Relaxed point defects in CaB2O4 (Pbcn)

Each is one defect in a periodic cell, named by the atoms that it adds and removes. Nearby atoms may have rearranged, and its site needn't be the most stable one. Unless it was free, the lattice is the bulk crystal's, which may come from another functional.

One Ca vacancy (B32Ca15O64, net moment 2 μB), relaxed in r2SCAN:
111
Lattice="0 8.5687 -6.1868 0 -17.1373 0 -11.6042 0 0" pbc="T T T"
O -10.604 -5.26 -5.685
O -6.828 -7.568 -5.611
O -6.791 -3.312 -5.629
O -10.577 -1.166 -5.629
O -6.79 0.987 -5.638
O -10.598 3.137 -5.607
O -6.797 5.275 -5.612
O -10.554 7.263 -5.617
B -9.367 -9.292 -5.394
O -9.232 -7.928 -5.362
B -8.08 -7.169 -5.423
B -9.352 -4.957 -5.365
B -8 -2.85 -5.377
B -9.348 -0.719 -5.423
B -8.022 1.419 -5.426
B -9.36 3.558 -5.405
B -8.026 5.703 -5.386
O -8.182 -1.466 -5.289
O -9.178 0.663 -5.293
O -8.203 2.802 -5.283
O -9.177 4.939 -5.255
O -8.263 -5.784 -5.243
O -8.209 7.087 -5.227
O -9.147 -3.597 -5.124
Ca -5.802 -9.519 -4.64
Ca -5.802 -5.28 -4.64
Ca 0 -3.053 -4.64
Ca -5.802 -0.94 -4.64
Ca 0 1.173 -4.64
Ca -5.802 3.323 -4.64
Ca 0 5.347 -4.64
O -2.458 -3.597 -4.156
O -3.395 -10.05 -4.053
O -3.342 -5.784 -4.037
O -3.422 -1.466 -3.991
O -2.426 0.663 -3.987
O -3.402 2.802 -3.997
O -2.427 4.939 -4.025
B -3.578 -11.435 -3.895
B -2.238 -9.292 -3.886
O -2.373 -7.928 -3.918
B -3.524 -7.169 -3.857
B -2.252 -4.957 -3.915
B -3.604 -2.85 -3.903
B -2.256 -0.719 -3.857
B -3.582 1.419 -3.854
B -2.244 3.558 -3.876
O -4.807 -11.862 -3.668
O -1.051 -9.874 -3.664
O -4.777 -7.568 -3.67
O -4.814 -3.312 -3.652
O -1.027 -1.166 -3.652
O -1.006 3.137 -3.674
O -1 -5.26 -3.595
O -4.814 0.987 -3.642
O -6.82 -5.241 -2.551
O -10.544 1.178 -2.611
O -10.571 -11.677 -2.547
O -6.753 -9.572 -2.527
O -10.611 -3.102 -2.513
O -6.814 -0.998 -2.541
O -6.781 3.301 -2.527
B -9.348 -12.131 -2.334
B -7.989 -10.006 -2.326
B -8.044 -5.697 -2.333
B -9.385 -3.56 -2.298
B -8.043 -1.421 -2.295
B -9.338 0.73 -2.329
B -8.014 2.87 -2.318
O -9.175 -13.517 -2.195
O -8.176 -11.39 -2.198
O -9.133 -9.252 -2.173
B -9.348 -7.864 -2.219
O -10.594 -7.47 -2.195
O -8.19 -7.083 -2.208
O -9.211 -4.947 -2.186
O -8.182 1.483 -2.164
O -8.232 -2.802 -2.131
O -9.188 -0.652 -2.149
Ca -11.548 -9.676 -1.585
Ca -5.794 -7.605 -1.558
Ca -0.002 -14.114 -1.549
Ca -5.784 -11.887 -1.548
Ca -11.603 -5.546 -1.544
Ca -5.82 -3.318 -1.545
Ca -0.056 -1.107 -1.509
Ca -5.811 0.963 -1.536
O -3.372 -11.371 -0.963
O -3.414 -15.652 -0.886
O -2.393 -13.516 -0.908
O -2.416 -9.221 -0.944
O -3.422 -7.086 -0.929
O -2.43 -4.948 -0.898
O -3.428 -2.821 -0.895
O -2.471 -0.683 -0.92
B -2.256 0.704 -0.875
O -1.01 1.098 -0.899
B -3.56 -14.265 -0.76
B -2.219 -12.129 -0.795
B -3.561 -9.99 -0.798
B -2.266 -7.838 -0.765
B -3.59 -5.699 -0.776
B -2.256 -3.562 -0.76
B -3.615 -1.437 -0.768
O -0.993 -11.671 -0.581
O -4.79 -9.567 -0.552
O -4.823 -5.268 -0.566
O -4.851 -1.004 -0.566
O -4.784 -13.81 -0.542
O -1.06 -7.39 -0.482
O -1.033 -3.109 -0.547
